Relaxed surfaces of AgAl2O4 (P21/m)

Miller indices refer to the conventional cell with roughly a = 18.2 Å, b = 2.9 Å, c = 5.6 Å, beta = 91.9°. A slab's termination, or an adsorbate's site, needn't be the most stable one. Unless it was free, the lattice is the bulk crystal's, which may come from another functional.

A (102) slab (16 Ag, 32 Al and 64 O atoms), relaxed in PBEsol with the first 44 atoms held:
112
Lattice="2.9427 0 0 0 36.8743 0 0 0 25.441" pbc="T T F"
O 2.207 8.179 10.835
Al 0.736 18.804 10.764
Al 2.207 36.511 10.982
O 0.736 35.548 11.126
Al 2.207 6.226 11.173
O 0.736 16.989 11.206
Al 0.736 23.923 11.306
O 2.207 28.641 11.31
O 0.736 11.305 11.353
Al 2.207 16.023 11.357
O 2.207 4.397 11.537
O 2.207 22.956 11.456
Al 0.736 33.719 11.49
Al 0.736 3.434 11.681
O 0.736 31.766 11.827
Al 2.207 21.142 11.899
O 2.207 19.212 12.069
O 2.207 0.719 12.375
O 0.736 6.593 12.398
Ag 0.736 27.805 12.417
Ag 2.207 9.354 12.527
O 0.736 25.05 12.685
O 2.207 33.844 12.756
Ag 0.736 12.666 12.914
O 2.207 15.426 13.043
Ag 2.207 31.09 13.024
O 0.736 21.301 13.066
O 0.736 2.808 13.372
Al 0.736 0.878 13.542
O 2.207 27.128 13.614
Al 2.207 18.586 13.76
O 0.736 17.623 13.904
Al 2.207 25.175 13.951
O 0.736 35.938 13.985
Al 0.736 5.997 14.084
O 2.207 10.715 14.088
O 0.736 30.253 14.131
Al 2.207 34.972 14.135
O 2.207 5.031 14.235
Al 0.736 15.793 14.268
O 2.207 23.346 14.315
Al 0.736 22.383 14.459
O 0.736 13.84 14.606
Al 2.207 3.216 14.677
O 2.1 25.3 7.429
O 2.201 14.689 7.509
O 0.714 1.43 7.713
O 0.731 19.588 7.738
Ag 0.023 11.177 7.844
O 0.648 32.967 7.823
Ag 1.956 27.235 7.943
Ag 0.092 30.874 7.855
O 0.731 17.07 7.951
Al 2.203 18.265 8.021
O 2.137 35.456 7.956
O 2.196 3.977 8.163
O 2.25 9.183 8.215
O 1.801 29.222 8.299
Al 0.682 36.581 8.299
O 2.198 22.16 8.42
Al 0.729 15.206 8.494
Al 2.121 33.675 8.481
Al 2.186 2.119 8.649
Al 2.19 24.024 8.6
Al 0.728 21.078 8.717
Al 0.725 4.455 9.001
O 0.709 12.919 8.97
O 2.198 0.436 9.465
Ag 0.754 8.696 9.5
O 0.717 24.304 9.588
O 2.206 18.67 9.732
O 2.2 15.143 9.841
O 0.731 2.806 9.945
O 0.734 5.932 9.925
Ag 2.185 12.248 10.231
Ag 1.302 30.304 10.19
O 2.184 33.524 10.248
O 0.733 20.783 10.555
O 2.209 1.237 14.886
Ag 0.758 9.772 15.21
O 0.759 25.37 15.193
Ag 1.641 28.59 15.251
O 2.209 16.087 15.516
O 2.212 19.214 15.496
O 0.743 6.876 15.6
O 0.737 3.35 15.709
Ag 2.188 13.324 15.941
O 2.226 34.59 15.853
O 0.745 21.584 15.976
Al 2.218 17.564 16.44
O 2.234 9.101 16.471
Al 2.215 0.942 16.724
Al 0.756 19.901 16.792
Al 0.753 34.87 16.841
Al 2.214 6.814 16.947
Al 0.821 25.219 16.96
O 0.744 36.734 17.021
Al 2.261 22.313 17.143
O 1.142 29.672 17.142
O 0.693 12.837 17.226
O 0.746 18.043 17.278
Al 0.74 3.755 17.42
O 2.211 4.949 17.49
O 0.806 23.438 17.485
Ag 0.987 31.659 17.498
Ag 2.92 10.843 17.598
O 2.295 25.927 17.618
Ag 2.851 28.021 17.586
O 2.211 2.432 17.703
O 2.229 20.59 17.728
O 0.742 7.33 17.932
O 0.843 33.594 18.012

A (102) slab (16 Ag, 32 Al and 64 O atoms), relaxed in PBEsol with the first 44 atoms held:
112
Lattice="2.9427 0 0 0 36.8743 0 0 0 25.441" pbc="T T F"
O 2.207 8.179 10.835
Al 0.736 18.804 10.764
Al 2.207 36.511 10.982
O 0.736 35.548 11.126
Al 2.207 6.226 11.173
O 0.736 16.989 11.206
Al 0.736 23.923 11.306
O 2.207 28.641 11.31
O 0.736 11.305 11.353
Al 2.207 16.023 11.357
O 2.207 4.397 11.537
O 2.207 22.956 11.456
Al 0.736 33.719 11.49
Al 0.736 3.434 11.681
O 0.736 31.766 11.827
Al 2.207 21.142 11.899
O 2.207 19.212 12.069
O 2.207 0.719 12.375
O 0.736 6.593 12.398
Ag 0.736 27.805 12.417
Ag 2.207 9.354 12.527
O 0.736 25.05 12.685
O 2.207 33.844 12.756
Ag 0.736 12.666 12.914
O 2.207 15.426 13.043
Ag 2.207 31.09 13.024
O 0.736 21.301 13.066
O 0.736 2.808 13.372
Al 0.736 0.878 13.542
O 2.207 27.128 13.614
Al 2.207 18.586 13.76
O 0.736 17.623 13.904
Al 2.207 25.175 13.951
O 0.736 35.938 13.985
Al 0.736 5.997 14.084
O 2.207 10.715 14.088
O 0.736 30.253 14.131
Al 2.207 34.972 14.135
O 2.207 5.031 14.235
Al 0.736 15.793 14.268
O 2.207 23.346 14.315
Al 0.736 22.383 14.459
O 0.736 13.84 14.606
Al 2.207 3.216 14.677
O 2.11 25.324 7.431
O 2.204 14.73 7.514
O 0.713 1.432 7.713
O 0.732 19.639 7.741
Ag 0.056 11.085 7.844
O 0.645 32.976 7.819
O 0.733 17.131 7.921
Ag 0.06 30.897 7.863
Al 2.205 18.32 8.012
Ag 1.96 27.254 7.955
O 2.135 35.461 7.955
O 2.196 3.979 8.162
O 2.252 9.098 8.18
O 1.791 29.236 8.312
Al 0.68 36.584 8.298
O 2.2 22.194 8.434
Al 0.732 15.297 8.46
Al 2.118 33.682 8.481
Al 2.186 2.12 8.649
Al 2.192 24.056 8.606
Al 0.729 21.116 8.729
Al 0.725 4.456 8.999
O 0.708 12.836 8.956
O 2.197 0.439 9.466
Ag 0.756 8.654 9.483
O 0.719 24.331 9.595
O 2.206 18.678 9.733
O 2.201 15.181 9.81
O 0.731 2.808 9.944
O 0.734 5.932 9.926
Ag 2.185 12.195 10.211
Ag 1.283 30.303 10.192
O 2.183 33.526 10.247
O 0.734 20.792 10.56
O 2.209 1.228 14.881
Ag 0.758 9.825 15.23
O 0.759 25.368 15.194
Ag 1.66 28.591 15.249
O 2.209 16.088 15.515
O 2.212 19.212 15.497
O 0.741 6.839 15.631
O 0.736 3.342 15.708
O 2.224 34.563 15.846
Ag 2.187 13.366 15.958
O 0.745 21.581 15.975
Al 2.218 17.564 16.442
O 2.234 9.184 16.485
Al 2.214 0.904 16.712
Al 0.757 19.899 16.792
Al 0.751 34.838 16.835
Al 2.21 6.723 16.981
Al 0.824 25.212 16.96
O 0.743 36.7 17.007
Al 2.263 22.31 17.143
O 1.152 29.658 17.129
O 0.691 12.922 17.261
O 0.747 18.041 17.279
Al 0.738 3.7 17.429
O 2.209 4.889 17.52
O 0.808 23.433 17.486
Ag 0.983 31.64 17.486
Ag 2.887 10.934 17.597
O 2.298 25.918 17.622
Ag 2.882 27.997 17.578
O 2.211 2.381 17.7
O 2.229 20.587 17.728
O 0.738 7.29 17.927
O 0.832 33.57 18.01

A (11-1) slab (20 Ag, 40 Al and 80 O atoms), relaxed in PBEsol:
140
Lattice="6.3704 0 0 -1.8163 18.2865 0 0 0 28.1805" pbc="T T F"
O 3.819 14.026 7.207
O 1.408 15.429 7.481
O 1.58 12.314 7.645
Al -1.415 15.117 7.937
O -0.796 16.941 7.883
O 3.277 8.803 7.963
Al 2.231 13.968 7.986
Ag 2.66 10.697 8.216
Ag -0.279 11.924 8.349
O 5.934 1.156 8.501
Al 0.904 16.694 8.542
O 3.84 3.149 8.764
Ag 2.427 7.197 8.837
Ag 4.971 8.094 8.787
O -0.27 14.035 8.753
O 2.214 17.95 8.826
Al 4.123 17.605 8.85
O 3.789 15.847 9.093
Al 4.093 1.476 9.169
Al 0.829 2.049 9.24
O 4.448 11.254 9.334
O 1.963 5.289 9.473
O 0.206 7.144 9.574
O 2.263 1.341 9.846
Al 3.428 4.357 9.94
O 2.151 13.91 9.887
O 0.171 3.388 10.124
Al 0.27 5.336 10.199
O 0.406 16.091 10.183
O 1.881 9.36 10.439
Al 0.349 14.178 10.517
Al 3.454 14.922 10.517
O 4.808 5.311 10.607
O 0.255 12.239 10.581
O 4.542 17.869 10.646
O 4.551 1.475 11.031
Ag 0.387 8.34 11.243
Ag 3.498 8.425 11.288
Ag 4.904 11.603 11.322
O 4.9 14.258 11.254
O 2.732 3.581 11.434
Al -0.348 17.13 11.373
Al 5.874 2.61 11.61
Ag 1.809 11.436 11.552
O 2.754 16.098 11.645
Al 2.923 17.903 11.567
Al 2.636 1.753 11.68
O 0.62 5.552 11.952
O 1.02 18.158 12.014
O 5.13 7.531 12.227
O 0.888 1.807 12.363
O 0.773 14.296 12.394
O 3.462 10.655 12.481
Al 2.06 4.742 12.603
Al 5.145 5.591 12.551
O 5.139 3.69 12.754
O -1.002 16.363 12.826
O 0.538 9.44 12.949
Al -1.028 14.446 13.073
Al 2.117 15.233 13.051
O 3.38 5.725 13.228
O -1.022 12.459 13.214
O 3.254 18.219 13.299
O 3.137 1.833 13.595
O 3.534 14.467 13.788
O 1.362 3.916 14.006
Ag 2.152 8.612 13.969
Ag 5.398 8.578 13.993
Al -1.709 17.426 14.014
Al 1.503 18.228 13.988
Al 1.265 2.09 14.192
Al 4.478 2.892 14.166
Ag 0.617 11.705 14.212
Ag 3.741 11.739 14.187
O 1.406 16.401 14.174
O 5.605 5.851 14.392
O 1.447 0.198 14.586
O 5.885 2.098 14.881
O 3.791 7.859 14.966
O -0.611 14.593 14.952
Al 0.651 5.085 15.129
Al 3.797 5.871 15.107
O 2.23 10.878 15.231
O 3.77 3.955 15.354
O 4 16.628 15.427
Al 3.994 14.727 15.63
Al 0.709 15.576 15.577
O -0.694 9.662 15.7
O 3.697 0.224 15.817
O 1.996 6.022 15.786
O 4.009 12.786 15.954
O 1.749 2.16 16.166
O 2.149 14.766 16.229
Al 1.949 0.278 16.5
O 0.015 4.219 16.535
Al -0.155 2.414 16.613
Ag 0.959 8.882 16.629
Al 3.265 17.708 16.57
O 0.037 16.737 16.747
Al 3.116 3.188 16.807
O 4.239 6.059 16.927
Ag 4.235 8.715 16.858
Ag -0.729 11.893 16.892
Ag 2.381 11.978 16.937
O 0.034 0.556 17.149
O 4.597 2.449 17.535
O 2.514 8.078 17.6
O 4.331 15.007 17.573
Al 5.685 5.395 17.663
Al 2.42 6.14 17.664
O 0.888 10.958 17.741
O 2.362 4.227 17.998
Al 2.498 14.981 17.981
O 2.598 16.93 18.056
Al -0.66 15.961 18.241
O 2.322 0.691 18.334
O 0.617 6.407 18.293
O 2.563 13.174 18.606
O 0.805 15.029 18.707
O 4.691 9.063 18.846
Al 1.939 18.269 18.941
Al 0.492 0.555 19.012
O 5.35 4.47 19.087
Al 5.016 2.713 19.33
Ag 0.341 13.121 19.344
O 0.555 2.368 19.354
O 3.038 6.283 19.428
Ag 4.168 12.224 19.394
O -1.072 17.168 19.417
Al 1.865 3.624 19.638
O 5.021 0.875 19.679
Ag 3.048 8.393 19.832
Ag 0.109 9.621 19.964
Al 4.184 5.2 20.243
Al 0.537 6.349 20.195
O -0.508 11.515 20.218
O 3.565 3.376 20.298
O 1.189 8.004 20.536
O 1.36 4.888 20.7
O 5.32 6.292 20.973

A (11-1) slab (20 Ag, 40 Al and 80 O atoms), relaxed in PBEsol:
140
Lattice="6.3704 0 0 -1.8163 18.2865 0 0 0 28.1805" pbc="T T F"
O 3.805 13.899 7.302
O 1.405 15.318 7.539
O 1.558 12.2 7.76
O 3.306 8.716 7.889
O -0.804 16.833 7.914
Al -1.428 15.012 8.005
Al 2.215 13.861 8.077
Ag 2.627 10.565 8.326
O 5.934 1.063 8.496
Ag -0.291 11.811 8.481
Al 0.898 16.604 8.577
O 3.856 3.064 8.729
Ag 2.42 7.105 8.738
Ag 4.981 7.993 8.719
O -0.278 13.946 8.832
O 2.208 17.866 8.835
Al 4.117 17.519 8.872
O 3.777 15.767 9.143
Al 4.093 1.396 9.158
Al 0.826 1.97 9.223
O 1.966 5.197 9.392
O 0.242 7.076 9.491
O 4.466 11.085 9.479
O 2.265 1.278 9.837
Al 3.439 4.291 9.883
O 2.141 13.842 9.972
O 0.171 3.322 10.089
Al 0.281 5.27 10.134
O 0.401 16.032 10.228
O 1.9 9.375 10.35
O 4.817 5.264 10.534
Al 0.336 14.128 10.597
Al 3.44 14.869 10.584
O 0.24 12.199 10.697
O 4.538 17.812 10.664
O 4.552 1.424 11.022
Ag 0.411 8.316 11.144
Ag 3.518 8.422 11.194
O 4.889 14.221 11.327
O 2.74 3.541 11.391
Ag 4.896 11.555 11.441
Al -0.351 17.088 11.406
Al 5.874 2.569 11.586
Al 2.922 17.864 11.591
Al 2.637 1.716 11.666
Ag 1.794 11.391 11.664
O 2.745 16.063 11.694
O 0.63 5.516 11.881
O 1.017 18.126 12.03
O 5.143 7.508 12.135
O 0.89 1.779 12.349
Al 2.07 4.718 12.546
Al 5.154 5.572 12.481
O 0.76 14.28 12.47
O 3.45 10.629 12.595
O 5.143 3.67 12.71
O 0.559 9.434 12.849
O -1.009 16.347 12.87
Al -1.039 14.436 13.144
Al 2.107 15.22 13.114
O 3.389 5.712 13.158
O -1.04 12.448 13.302
O 3.251 18.207 13.318
O 3.139 1.825 13.581
Ag 2.166 8.609 13.878
Ag 5.414 8.58 13.886
O 3.525 14.467 13.861
O 1.37 3.912 13.96
Al -1.712 17.425 14.046
Al 1.501 18.227 14.006
Al 4.481 2.892 14.135
Al 1.268 2.091 14.174
O 1.399 16.405 14.221
O 5.614 5.851 14.32
Ag 0.603 11.709 14.302
Ag 3.725 11.738 14.294
O 1.446 0.206 14.6
O 5.888 2.111 14.863
O 3.809 7.869 14.878
Al 3.808 5.882 15.036
O -0.62 14.605 15.023
Al 0.661 5.097 15.066
O 3.777 3.971 15.311
O 2.21 10.884 15.332
O 3.996 16.648 15.47
O -0.682 9.689 15.586
Al 0.699 15.599 15.634
O 2.009 6.037 15.711
Al 3.985 14.745 15.7
O 3.695 0.253 15.831
O 3.996 12.81 16.045
O 1.751 2.191 16.151
O 2.139 14.802 16.299
Al 1.947 0.315 16.514
O 0.024 4.255 16.486
Ag 0.975 8.927 16.516
Al -0.153 2.453 16.59
Al 3.265 17.749 16.595
Ag 4.243 8.763 16.739
Al 3.12 3.229 16.775
O 0.029 16.777 16.789
O 4.25 6.096 16.854
Ag -0.749 11.895 16.986
Ag 2.358 12.002 17.037
O 0.033 0.608 17.158
O 4.601 2.506 17.517
O 2.529 8.119 17.484
Al 5.699 5.448 17.597
Al 2.433 6.19 17.584
O 4.322 15.054 17.646
O 0.869 10.943 17.831
O 2.368 4.286 17.953
Al 2.487 15.048 18.047
O 2.598 16.996 18.091
O 0.627 6.476 18.209
O 2.32 0.754 18.344
Al -0.67 16.027 18.298
O 4.673 9.232 18.701
O 2.526 13.241 18.689
O 0.803 15.121 18.788
Al 3.759 0.061 18.957
Al 0.492 0.635 19.023
O 5.362 4.55 19.037
O 0.561 2.451 19.346
Al 5.022 2.799 19.308
O 3.047 6.371 19.349
Ag 0.349 13.213 19.442
Ag 4.158 12.324 19.461
O -1.087 17.253 19.451
Al 1.871 3.714 19.604
O 5.021 0.968 19.684
Ag 3.06 8.507 19.699
Ag 0.141 9.752 19.855
Al 0.554 6.457 20.104
Al 4.197 5.306 20.176
O 3.573 3.485 20.267
O -0.537 11.601 20.291
O 1.21 8.118 20.42
O 1.364 5 20.641
O 5.334 6.419 20.878

A (111) slab (20 Ag, 40 Al and 80 O atoms), relaxed in PBEsol:
140
Lattice="6.3704 0 0 0.9023 18.3544 0 0 0 27.4044" pbc="T T F"
O 5.894 1.537 6.469
O 1.781 11.16 6.955
Ag 6.447 10.078 7.607
O 3.193 16.562 7.732
Ag 3.173 9.907 7.806
O 1.298 14.392 7.846
O 2.114 1.677 7.924
Al 1.539 12.627 7.959
Al 0.126 1.615 8.094
Al 3.216 18.29 8.056
O 2.077 7.883 8.413
O 4.856 8.935 8.446
O 6.193 12.429 8.471
Al 1.477 16.138 8.471
Al 5.99 14.239 8.748
O 5.994 16.053 8.69
O 1.489 18.171 8.657
Ag 0.577 6.562 8.793
O 0.508 3.407 8.864
Ag 3.627 6.678 8.973
O 4.19 14.25 9.053
O 5.06 1.761 9.22
Al 2.081 2.713 9.396
Al 4.211 16.104 9.359
O 5.24 5.45 9.541
O 2.206 12.175 9.555
O 4.099 18.04 9.614
Al 5.265 3.536 9.758
O 6.692 10.283 9.857
O 2.324 16.197 10.125
O 3.412 3.538 10.2
Al 3.575 13.084 10.24
Al 6.675 12.139 10.328
Al 4.551 0.552 10.408
Ag 5.033 9.395 10.437
O 6.598 13.983 10.443
Ag 1.89 9.227 10.516
Al 2.085 18.06 10.486
O 1.357 1.567 10.605
O 0.588 7.214 10.928
O 4.851 12.031 10.912
O 6.76 17.985 11.128
O 3.531 8.271 11.249
O 4.593 15.869 11.215
O 5.652 3.343 11.52
Ag 5.416 6.102 11.52
Ag 2.157 6.048 11.55
O 2.781 13.847 11.639
O 3.795 1.3 11.833
Al 5.997 14.946 11.775
Al 2.864 15.688 11.924
Al 0.675 2.356 12.049
O 0.763 11.82 12.1
Al 3.817 3.142 12.154
O 2.693 17.653 12.213
O 3.816 5.105 12.317
O 5.313 9.911 12.4
O 0.972 15.788 12.649
Al 5.301 11.924 12.747
O 2.035 3.181 12.824
Al 2.146 12.689 12.81
Al 7.149 17.717 12.933
Al 3.172 0.135 13.026
O 5.342 13.791 12.982
O 6.362 1.214 13.202
Ag 0.586 8.977 13.19
Ag 3.698 8.984 13.159
O 5.607 6.791 13.434
O 3.515 11.731 13.416
O 5.444 17.577 13.645
O 3.238 15.487 13.76
O 4.264 2.978 13.988
O 2.172 7.919 13.97
Ag 0.824 5.733 14.214
Ag 4.082 5.726 14.245
O 1.418 13.495 14.203
O 2.437 0.918 14.422
Al 4.608 14.575 14.378
Al 1.533 15.347 14.471
Al 5.634 2.02 14.594
O 5.744 11.529 14.581
Al 2.478 2.785 14.657
O 1.34 17.276 14.756
O 2.467 4.799 15.004
O 3.964 9.604 15.087
O 5.989 15.411 15.191
O 0.647 2.89 15.304
Al 3.963 11.568 15.251
Al 0.735 12.354 15.355
Al 5.818 17.377 15.48
O 3.985 13.41 15.572
Al 2.685 18.119 15.629
O 4.999 0.862 15.765
Ag 2.364 8.607 15.885
Ag 5.623 8.662 15.854
O 2.128 11.367 15.885
O 4.248 6.439 16.155
O 4.089 17.195 16.19
O 1.922 15.079 16.277
O 2.929 2.679 16.493
O 0.821 7.496 16.477
O 6.423 13.143 16.8
Ag 5.89 5.483 16.889
Al 6.597 15.004 16.919
O 1.182 0.726 16.961
Ag 2.747 5.315 16.967
Al 3.228 14.158 16.997
Al 1.105 2.571 17.077
Al 4.205 1.626 17.164
O 4.367 11.172 17.204
O 6.358 16.867 17.28
O 1.088 4.427 17.548
Al 2.515 11.173 17.647
O 5.574 2.535 17.849
O 4.583 15.024 17.79
O 2.54 9.26 17.863
Al 5.698 11.997 18.009
Al 4.471 16.96 18.046
O 2.719 12.949 18.185
O 3.59 0.46 18.352
Ag 4.152 8.032 18.431
O 0.902 11.303 18.541
Ag 0.833 8.147 18.612
Al 1.79 0.471 18.656
O 0.823 14.893 18.747
O 2.688 17.011 18.714
O 1.587 2.281 18.934
Al 0.835 16.926 18.934
O 2.924 5.775 18.958
O 5.703 6.826 18.991
Al 1.283 13.095 19.31
Al 5.466 14.774 19.348
Al 6.241 2.083 19.445
O 5.665 13.032 19.481
O 0.111 0.318 19.559
Ag 4.607 4.803 19.598
O 5.489 16.502 19.672
Ag 1.333 4.631 19.797
O 5.999 3.55 20.45
O 1.885 13.173 20.935

A (211) slab (20 Ag, 40 Al and 80 O atoms), relaxed in PBEsol:
140
Lattice="6.3704 0 0 2.2616 18.9357 0 0 0 26.9949" pbc="T T F"
O 7.426 15.332 7.321
O 1.495 10.047 7.375
O 4.522 13.941 7.386
Al 2.616 14.627 7.788
Ag 6.251 9.03 7.945
Ag 3.106 9.092 8.031
O 3.543 11.189 8.003
Al 5.774 15.442 8.029
O 4.848 0.844 8.155
O 0.689 2.714 8.224
O 2.203 7.277 8.308
Al 4.756 12.45 8.415
O 5.467 17.28 8.404
Ag 0.999 4.91 8.512
Al 1.745 11.49 8.518
Ag 3.603 5.793 8.671
O 4.662 7.972 8.674
O 1.851 13.295 8.71
Al 2.046 1.81 8.776
O 3.617 15.662 8.796
Al 5.297 2.396 8.915
O 6.263 11.581 8.88
O 5.133 4.355 8.97
Al 6.826 18.317 9.084
Al 3.743 17.405 9.252
O 1.429 0.323 9.446
O 3.43 2.453 9.551
O 5.97 14.906 9.735
O 8.267 17.411 9.7
O 4.113 13.045 9.985
O 6.534 9.177 10.182
O 2.047 10.966 10.24
Al 7.408 13.99 10.18
O 7 5.913 10.526
Al 4.236 14.834 10.49
O 5.711 1.962 10.652
Ag 1.733 7.995 10.692
Ag 4.907 8.187 10.699
O 6.102 18.84 10.678
Al 6.615 10.99 10.85
Al 0.691 0.877 11.043
Ag 5.448 4.749 10.981
Al 3.468 11.763 10.997
O 4.12 16.784 10.951
Ag 2.207 4.723 11.107
O 2.329 14.875 11.1
Al 3.877 1.7 11.28
O 3.4 6.97 11.332
O 6.708 12.807 11.286
O 4.837 10.761 11.455
Al 2.159 16.778 11.503
O 3.864 3.654 11.722
Al 5.51 17.591 11.772
O 2.065 1.601 11.909
O 2.291 18.554 12.061
O 6.838 16.542 12.218
O 4.579 14.439 12.269
O 2.75 12.428 12.468
O 7.064 10.401 12.614
O 5.234 8.431 12.702
Al 5.973 13.469 12.751
O 5.687 5.17 12.98
Al 2.849 14.224 12.975
O 4.311 1.291 13.071
O 4.753 18.168 13.249
Ag 3.61 7.389 13.317
Ag 6.88 7.38 13.346
Al 5.279 10.359 13.282
O 2.7 16.115 13.346
Al 5.704 0.286 13.541
Al 2.076 11.127 13.454
Ag 0.9 4.034 13.649
O 7.341 14.233 13.648
Al 2.501 1.054 13.713
Ag 4.17 4.024 13.678
O 5.289 12.18 13.746
O 3.469 10.122 13.924
O 2.093 6.244 14.015
Al 7.192 16.125 14.02
Al 4.069 16.88 14.244
O 2.546 2.982 14.293
O 0.716 1.012 14.38
O 7.291 17.92 14.527
O 5.462 15.91 14.726
O 3.203 13.807 14.777
O 7.751 11.795 14.933
O 5.715 9.812 15.086
Al 4.531 12.758 15.223
O 3.915 7.759 15.273
O 2.943 0.652 15.54
Al 7.882 13.571 15.492
O 4.38 4.444 15.663
Al 3.903 9.713 15.715
O 3.333 17.542 15.709
Ag 5.573 6.691 15.888
O 7.712 15.474 15.895
Ag 2.331 6.664 16.014
Al 7.089 10.536 15.952
O 5.921 13.565 16.044
Al 6.574 18.586 15.998
Al 1.165 0.424 16.145
Ag 2.873 3.226 16.296
Ag 6.046 3.418 16.303
O 2.069 9.451 16.343
O 3.94 11.508 16.317
O 0.78 5.5 16.469
Al 5.806 15.515 16.505
O 5.733 0.447 16.755
O 1.245 2.237 16.813
Al 2.633 16.359 16.814
O 5.928 17.304 17.01
O 1.775 12.938 17.295
O 4.071 15.443 17.26
O 4.35 8.96 17.444
O 6.351 11.09 17.549
Al 6.298 12.944 17.742
Al 3.215 12.032 17.911
O 2.647 7.058 18.025
Al 2.482 9.017 18.08
O 3.778 18.768 18.115
Al 5.734 9.603 18.219
O 6.425 14.687 18.199
O 3.117 3.441 18.321
Ag 4.177 5.621 18.324
O 8.19 17.054 18.285
Ag 6.78 6.504 18.483
Al 8.296 18.859 18.477
O 4.574 13.069 18.591
Al 5.285 17.899 18.58
O 5.577 4.136 18.687
O 7.091 8.699 18.771
O 2.932 10.569 18.84
O 4.237 0.225 18.991
Ag 4.674 2.322 18.964
Al 4.268 14.907 18.966
Ag 1.529 2.383 19.05
Al 7.425 15.722 19.207
O 6.285 1.366 19.62
O 5.52 16.408 19.609
O 2.616 15.017 19.674
